Relaxed structures: amorphous La90Hf10 oxynitride with 8% N

A learned potential made each cell by melting and quenching, and DFT then relaxed it at 0 K.

A cell of the glass, with its volume free (Hf4La37N5O56), relaxed in r2SCAN+rVV10:
102
Lattice="12.0871 0 0 0 12.0871 0 0 0 12.0871" pbc="T T T"
La 7.013 11.808 0.017
La 3.105 5.414 0.112
O 4.828 7.062 0.583
La 9.357 8.614 0.738
O 9.271 11.259 0.685
O 11.531 3.541 0.755
O 2.35 8.875 0.804
La 5.386 2.767 0.908
N 2.881 2.96 0.952
O 10.397 6.342 1.049
O 7.533 7.066 0.991
La 1.374 11.017 1.02
La 10.579 1.435 1.079
O 5.693 10.154 1.227
O 1.484 6.356 1.51
O 11.574 9.476 1.456
O 6.469 0.973 1.931
O 7.345 3.857 1.86
La 6.007 8.155 2.55
N 0.594 0.874 2.634
La 11.967 5.13 2.589
Hf 2.105 2.231 2.735
La 8.483 5.634 2.738
O 8.487 8.972 2.919
O 2.958 10.43 2.982
La 2.365 8.025 3.118
La 5.123 11.5 3.17
O 9.625 1.054 3.257
La 10.03 10.715 3.269
O 3.508 1.204 3.731
La 7.621 2.317 3.67
O 4.254 6.983 3.691
N 1.327 3.681 3.943
N 10.008 4.371 4.04
O 7.15 6.656 4.358
O 5.794 9.618 4.447
La 11.181 2.267 4.619
O 0.703 6.487 4.651
La 1.729 11.408 4.735
O 6.345 0.723 4.832
O 5.955 3.634 4.813
O 11.746 10.098 4.799
O 10.281 7.765 5.338
La 5.186 5.75 5.434
La 7.972 8.612 5.434
O 2.061 8.967 5.36
O 8.876 10.77 5.386
Hf 1.641 4.786 5.647
La 4.566 1.994 5.78
Hf 0.15 8.271 5.786
O 0.262 0.76 5.869
La 10.309 5.538 6.114
La 4.312 9.504 6.323
O 9.588 1.52 6.548
O 2.873 3.403 6.566
O 0.119 4.007 6.68
O 2.898 6.118 6.672
La 7.525 0.222 6.786
La 10.755 11.349 6.763
N 3.024 11.932 6.852
O 5.693 7.622 6.987
O 11.99 6.823 7.343
O 12.043 9.471 7.491
O 6.098 10.629 7.48
La 1.527 1.681 7.562
O 8.61 7.647 7.728
O 5.713 1.537 7.871
O 9.359 4.483 8.062
O 5.382 4.918 8.059
La 7.483 5.735 8.443
O 9.004 11.094 8.472
La 3.984 6.867 8.608
O 11.863 0.311 8.727
La 10.141 2.371 8.686
O 3.63 9.269 8.71
La 0.929 5.326 8.939
La 10.632 8.138 8.883
La 7.229 9.295 9.012
La 1.555 10.47 9.061
La 4.562 11.9 9.059
O 2.898 1.512 9.463
La 4.709 3.164 9.456
O 11.924 3.49 9.797
O 2.678 4.265 10.115
O 5.998 7.355 10.058
O 11.425 6.41 10.284
O 11.988 9.534 10.378
O 2.339 7.02 10.496
O 5.953 10.556 10.467
La 10.335 11.359 10.519
O 9.05 9.083 10.571
O 8.035 5.42 10.673
O 9.546 1.632 10.83
O 2.775 10.985 11.017
O 5.642 1.506 11.109
La 1.434 2.261 11.18
La 10.2 4.737 11.33
O 5.299 4.582 11.423
La 4.176 9.155 11.47
Hf 6.431 6.232 11.638
O 0.035 0.374 11.783
La 0.496 7.806 11.987

A cell of the glass, with its volume free (Hf4La37N5O56), relaxed in r2SCAN+rVV10:
102
Lattice="12.0804 0 0 0 12.0804 0 0 0 12.0804" pbc="T T T"
O 6.656 5.771 0.034
O 2.231 4.365 0.276
La 4.193 5.797 0.388
La 4.687 10.587 0.412
La 7.578 1.084 0.614
La 10.769 2.728 0.64
O 8.37 3.297 0.667
La 7.321 8.183 0.662
O 5.072 0.842 0.805
La 10.521 6.547 0.851
La 1.63 8.507 0.905
La 9.875 10.526 0.87
La 0.934 12.026 0.874
O 12.053 10.149 1.935
O 11.385 4.54 2.033
La 7.106 4.604 2.099
O 4.742 4.375 2.246
O 3.227 6.994 2.26
O 0.15 7.181 2.307
O 6.189 9.575 2.266
N 11.624 1.333 2.377
La 1.475 5.111 2.397
O 9.416 8.744 2.366
O 3.29 9.773 2.356
O 8.573 11.936 2.541
O 8.839 5.97 2.636
O 2.337 0.664 2.67
La 4.197 2.128 2.717
O 6.662 2.221 2.945
O 5.972 6.911 2.996
Hf 4.619 8.485 3.179
Hf 0.939 1.872 3.758
La 6.611 11.694 3.799
La 7.993 7.868 3.911
La 11.379 8.799 3.855
N 2.356 3.44 3.952
La 10.555 5.068 4.298
La 10.123 0.669 4.405
La 4.181 5.474 4.415
La 2.801 11.032 4.405
O 5.103 9.989 4.574
O 4.647 0.775 4.706
O 11.647 2.926 4.93
O 3.878 7.747 4.99
O 0.982 0.424 5.144
O 9.81 7.136 5.11
O 10.263 10.543 5.084
La 7.014 2.936 5.164
O 1.126 9.408 5.217
O 0.615 5.854 5.277
O 7.966 0.702 5.41
O 8.788 4.305 5.614
O 5.954 4.968 5.715
O 7.43 8.385 6.17
La 1.244 3.913 6.343
La 1.938 7.573 6.41
O 3.106 5.273 6.615
La 5.233 9.168 6.783
La 0.154 11.042 6.833
La 8.735 10.465 6.933
O 3.275 10.705 6.899
La 8.23 6.199 6.969
O 10.272 0.528 7.147
La 4.501 0.616 7.201
O 6.1 2.401 7.19
O 6.369 11.283 7.474
La 4.834 4.332 7.924
La 8.229 1.584 8.019
O 10.538 10.023 8.155
O 3.79 7.911 8.268
O 10.001 6.456 8.544
O 1.011 8.454 8.491
O 3.48 2.396 8.62
O 9.397 3.453 8.803
N 0.623 4.463 8.828
O 6.743 5.592 8.751
O 1.015 11.808 8.837
O 6.714 8.989 9.019
O 8.478 11.692 9.171
Hf 10.754 4.791 9.266
La 2.545 10.25 9.416
La 1.848 6.588 9.716
Hf 6.712 10.849 9.694
La 10.922 0.172 9.799
La 5.367 7.288 9.822
La 10.849 8.511 9.807
N 4.752 11.508 9.924
O 3.924 5.107 10.028
N 6.85 2.138 10.326
La 1.845 3.17 10.3
La 4.739 1.64 10.632
La 7.801 4.252 10.599
O 11.392 10.491 11.119
O 10.314 4.79 11.179
O 0.346 1.704 11.268
O 0.159 7.252 11.308
O 2.987 7.534 11.322
O 9.359 8.295 11.663
O 7.156 10.731 11.699
O 5.353 8.413 11.825
O 2.413 10.54 11.768
O 9.742 0.678 11.884

A cell of the glass, with its volume free (Hf4La37N5O56), relaxed in r2SCAN+rVV10:
102
Lattice="11.9883 0 0 0 11.9883 0 0 0 11.9883" pbc="T T T"
O 4.102 9.529 0.08
O 11.084 10.273 0.312
La 0.149 6.353 0.383
O 1.912 11.273 0.849
O 7.882 2.049 0.907
La 9.82 3.412 0.994
O 10.124 7.505 0.996
La 6.276 9.324 1.068
O 5.148 2.028 1.234
O 7.929 5.087 1.244
Hf 9.515 9.47 1.208
La 3.182 3.295 1.342
O 2.195 7.389 1.31
La 11.762 0.121 1.678
Hf 6.922 0.468 1.826
N 8.655 11.264 2.062
O 5.306 11.201 2.303
N 11.549 5.082 2.406
La 3.035 9.771 2.354
O 10.79 2.02 2.602
O 5.007 8.049 2.644
O 1.416 2.336 2.657
O 8.184 8.444 2.676
La 6.649 3.833 2.869
La 9.358 6.335 3.001
O 4.339 4.313 3.239
La 3.503 6.493 3.207
O 6.827 1.415 3.641
Hf 11.956 3.444 3.55
O 8.984 3.638 3.622
O 11.588 11.234 3.902
O 2.944 11.213 4.121
O 10.859 8.149 4.332
O 2.206 8.219 4.254
La 9.25 1.404 4.356
La 9.353 9.928 4.372
N 7.249 5.528 4.546
La 1.632 0.973 4.619
La 0.495 6.554 4.576
La 6.435 7.787 4.729
La 5.181 11.914 4.723
O 1.413 4.298 4.818
O 6.584 10.154 4.999
O 10.369 5.493 5.217
O 11.372 2.358 5.26
O 4.399 6.481 5.367
Hf 8.642 4.47 5.552
O 3.594 1.685 5.72
La 0.808 9.792 5.714
La 3.968 4.114 5.875
O 8.391 8.371 5.978
O 8.996 11.605 5.972
O 8.287 2.613 6.274
O 0.931 0.08 6.626
O 0.841 7.516 6.725
O 2.87 9.993 6.903
La 10.145 7.265 7.016
La 3.39 7.845 6.951
La 0.565 3.416 7.089
La 7.418 10.239 7.213
O 10.878 9.648 7.329
O 5.653 11.892 7.252
O 8.559 5.327 7.401
La 10.713 0.101 7.539
O 2.463 4.904 7.634
O 5.754 8.331 7.58
La 3.144 0.148 7.752
N 5.354 4.034 7.8
La 6.6 2.004 7.976
O 11.411 5.139 8.089
La 6.55 6.026 8.211
O 2.027 2.161 8.566
O 11.107 2.215 8.655
La 1.141 6.464 8.98
O 8.89 11.227 8.99
La 9.637 4.065 9.206
O 9.162 7.566 9.193
N 3.302 7.863 9.521
La 3.481 3.668 9.567
La 5.024 9.34 9.676
O 0.137 11.264 9.672
O 8.091 2.212 9.848
La 10.364 9.439 9.817
O 3.357 11.138 9.854
O 5.1 1.899 9.964
O 7.486 5.03 10.072
La 0.592 1.43 10.343
O 0.199 8.036 10.481
O 1.9 5.369 10.916
La 1.673 9.827 10.925
La 8.723 0.33 11.057
O 6.076 7.719 11.106
O 10.355 4.991 11.259
La 6.475 3.284 11.351
La 8.353 6.727 11.359
O 2.56 2.101 11.489
La 3.824 6.824 11.61
O 8.453 9.356 11.602
La 4.196 0.317 11.737
O 10.716 1.475 11.817
O 4.546 4.575 11.754
O 6.545 11.657 11.879

A cell of the glass, with its volume free (Hf4La36N4O56), relaxed in r2SCAN+rVV10:
100
Lattice="12.017 0 0 0 12.017 0 0 0 12.017" pbc="T T T"
N 0.604 11.826 0.109
La 6.846 5.547 0.422
O 6.801 1.444 0.581
O 6.376 10.459 0.713
O 3.41 0.912 0.824
O 5.585 7.535 0.84
O 9.457 10.363 0.771
Hf 7.973 11.717 0.877
O 3.462 9.694 0.964
O 1.234 2.685 1.146
O 2.401 5.572 1.106
O 8.603 3.904 1.284
O 0.58 7.804 1.397
La 10.913 2.755 1.489
O 8.639 7.091 1.47
O 9.253 1.051 1.824
La 10.597 8.854 2.018
La 3.522 3.68 2.085
O 11.369 5.057 2.056
La 3.694 7.643 2.201
La 4.795 11.426 2.232
La 1.379 0.382 2.258
O 5.989 4.622 2.479
La 7.196 8.747 2.478
La 7.263 2.475 2.685
La 9.247 5.544 3.042
O 7.222 11.7 2.983
O 5.082 1.884 3.082
O 11.961 10.545 3.158
O 11.65 1.555 3.417
La 1.009 6.122 3.358
N 5.114 9.081 3.44
O 3.461 5.627 3.741
O 2.51 2.071 3.767
La 9.971 11.861 3.842
N 9.26 9.571 3.939
O 7.609 6.892 4.251
O 1.91 8.177 4.296
O 8.221 3.834 4.443
O 10.955 6.946 4.474
O 4.209 11.628 4.543
La 5.872 5.381 4.674
Hf 4.178 1.657 4.89
La 0.146 9.428 5.242
O 0.838 4.62 5.304
La 3.741 9.275 5.342
La 6.667 11.278 5.321
La 0.804 2.171 5.37
O 4.422 3.619 5.58
La 8.861 8.211 5.696
O 11.65 11.745 5.878
O 8.85 0.4 6.04
O 6.044 1.389 6.072
O 4.65 7.185 6.227
La 2.958 5.491 6.297
O 2.9 1.443 6.536
La 8.365 2.704 6.457
La 11.306 5.854 6.55
O 10.905 2.405 6.722
O 7.516 9.732 6.802
O 1.791 9.76 6.868
O 6.737 4.267 7.298
O 10.855 8.167 7.32
O 4.834 10.486 7.306
Hf 10.552 0.414 7.393
O 1.194 6.424 7.54
La 4.808 2.72 7.864
O 9.638 4.672 7.853
O 7.967 7.223 8.042
La 5.826 8.363 7.956
La 2.865 11.554 8.104
O 3.659 4.604 8.327
Hf 7.882 5.306 8.519
O 9.729 10.94 8.536
O 9.174 1.668 8.62
La 1.054 8.394 8.71
La 7.428 11.743 8.729
O 11.983 0.824 8.872
La 11.192 3.147 9.059
La 9.352 8.791 9.223
O 6.374 1.689 9.437
O 3.401 1.361 9.556
O 7.019 9.626 9.698
O 4.963 7.255 9.872
O 2.752 9.932 9.859
O 0.908 4.105 10.33
O 11.392 9.223 10.321
N 7.823 4.792 10.406
La 3.452 5.557 10.359
O 1.743 7.226 10.654
La 10.711 11.651 10.807
O 8.367 0.059 10.923
La 8.281 2.521 10.912
La 1.535 1.756 11.096
O 10.679 2.229 11.159
La 5.088 9.169 11.199
La 4.908 1.748 11.321
O 4.611 3.987 11.806
La 1.464 9.548 11.84
La 0.471 5.785 11.997

A cell of the glass, with its volume free (Hf4La35N5O53), relaxed in r2SCAN+rVV10:
97
Lattice="11.8382 0 0 0 11.8382 0 0 0 11.8382" pbc="T T T"
La 5.571 10.629 0.122
O 8.74 3.298 0.567
O 9.422 6.345 0.57
O 2.752 1.965 0.817
Hf 4.667 2.709 0.865
N 2.067 10.264 0.947
O 10.523 9.282 1.144
O 7.105 9.006 1.305
O 0.778 4.187 1.595
La 7.4 4.93 1.618
O 4.178 7.594 1.559
La 8.793 10.618 1.595
O 1.148 7.964 1.972
La 10.55 2.981 2.075
O 6.255 2.803 2.211
La 2.323 5.967 2.322
Hf 3.068 9.126 2.339
O 3.728 3.865 2.609
La 10.491 7.172 2.571
O 4.749 10.178 2.579
La 0.283 10.606 2.596
O 9.924 0.637 2.658
La 1.9 2.5 2.984
O 9.361 4.788 3.06
La 6.177 8.298 3.275
O 6.174 5.738 3.709
O 8.518 7.738 3.67
O 1.214 0.474 3.817
La 7.801 1.271 3.986
O 0.374 6.162 3.967
O 2.174 9.865 4.003
O 3.272 7.292 4.077
O 11.198 9.156 4.118
O 11.662 2.886 4.17
O 7.52 10.612 4.307
La 5.21 3.381 4.513
O 3.121 2.229 5.008
La 8.141 5.667 5.003
O 5.759 0.771 5.07
La 3.234 11.68 5.14
O 7.472 3.282 5.223
La 1.254 7.997 5.159
La 9.42 9.725 5.433
La 11.503 0.9 5.581
La 11.673 4.637 5.614
O 9.15 1.016 5.756
O 5.757 8.796 5.888
Hf 6.293 10.797 6.049
La 4.267 6.485 6.11
O 8.908 7.688 6.473
O 9.657 4.844 6.627
O 1.998 5.316 6.557
O 4.584 4.091 6.745
O 1.669 0.119 6.792
O 6.531 6.215 6.801
O 2.856 8.306 6.974
O 0.066 2.672 7.052
La 2.563 3.087 7.089
O 10.762 10.735 7.065
O 4.679 11.229 7.227
La 8.58 2.744 7.315
O 0.106 7.624 7.325
Hf 7.219 8.093 7.324
N 7.619 10.155 7.429
La 0.888 10.061 8.014
La 10.097 6.632 8.308
La 1.855 6.595 8.642
La 4.264 9.289 8.683
O 6.639 2.57 8.817
O 4.351 6.59 8.803
La 6.39 5.065 8.958
O 7.738 7.239 9.013
La 4.72 1.284 9.107
O 9.407 1.266 9.094
La 11.703 1.635 9.233
O 8.704 4.482 9.254
La 9.437 10.69 9.273
O 2.474 2.305 9.395
O 0.065 5.27 9.491
O 2.113 8.708 9.7
N 0.183 11.249 9.935
O 10.256 8.419 9.963
O 3.97 11.122 10.061
O 5.621 8.777 10.571
La 7.798 1.728 10.881
La 10.131 4.643 10.956
La 2.15 0.08 11.243
La 8.063 7.935 11.234
O 11.53 2.713 11.291
La 1.79 3.948 11.264
La 4.45 6.764 11.291
N 8.008 11.189 11.306
N 5.453 1.321 11.403
O 6.695 5.941 11.392
O 4.317 4.228 11.511
O 2.092 6.264 11.47
La 0.553 8.56 11.489
